Relaxed structures from a DFT study of the antiphase boundary on (1 1 0) with displacement vector 1/2[1 -1 0] in L12 Al3Sc

They can include metastable forms and reference structures, such as a clean host or a free molecule. Learned potentials proposed many of the starting structures, and made any amorphous part.

The faulted cell (39 Al and 13 Sc atoms), relaxed in r2SCAN:
52
Lattice="4.0866 0 -0.0003 0 5.7793 0.0001 -0.0031 -2.889 37.9503" pbc="T T T"
Sc 0 0 0
Al 0 2.89 0
Al 2.043 1.443 1.449
Al 2.043 4.335 1.449
Al 4.085 -0.001 2.894
Sc 4.086 2.888 2.892
Al 2.042 1.444 4.347
Al 2.042 4.333 4.347
Sc 4.085 -0.001 5.816
Al 4.085 2.889 5.783
Al 2.042 1.44 7.259
Al 2.041 4.34 7.259
Sc 4.085 2.891 8.618
Al 4.084 0.001 8.755
Al 2.041 1.441 10.21
Al 2.041 4.343 10.21
Al 4.085 0.003 11.667
Sc 4.084 2.893 11.8
Al 2.041 1.443 13.162
Al 2.041 4.342 13.162
Sc 4.084 0.003 14.602
Al 4.084 2.893 14.638
Al 2.04 1.446 16.074
Al 2.041 4.338 16.074
Al 4.084 0.002 17.526
Sc 4.084 2.892 17.532
Al 2.04 -1.444 18.975
Al 2.04 1.445 18.975
Sc 4.083 -0.001 20.418
Al 4.083 2.889 20.424
Al 2.04 -1.447 21.876
Al 2.04 1.445 21.876
Al 4.083 -0.002 23.312
Sc 4.083 2.888 23.348
Al 2.04 -1.451 24.788
Al 2.04 1.448 24.789
Sc 4.083 -0.002 26.15
Al 4.082 2.888 26.283
Al 2.039 -1.452 27.741
Al 2.039 1.45 27.741
Al 4.083 2.89 29.195
Sc 4.082 0 29.332
Al 2.039 -1.449 30.692
Al 2.039 1.451 30.692
Sc 4.082 2.892 32.134
Al 4.082 0.002 32.167
Al 2.038 -1.442 33.603
Al 2.038 1.447 33.603
Sc 4.081 0.003 35.058
Al 4.082 2.892 35.056
Al 2.038 -1.444 36.501
Al 2.037 1.448 36.501
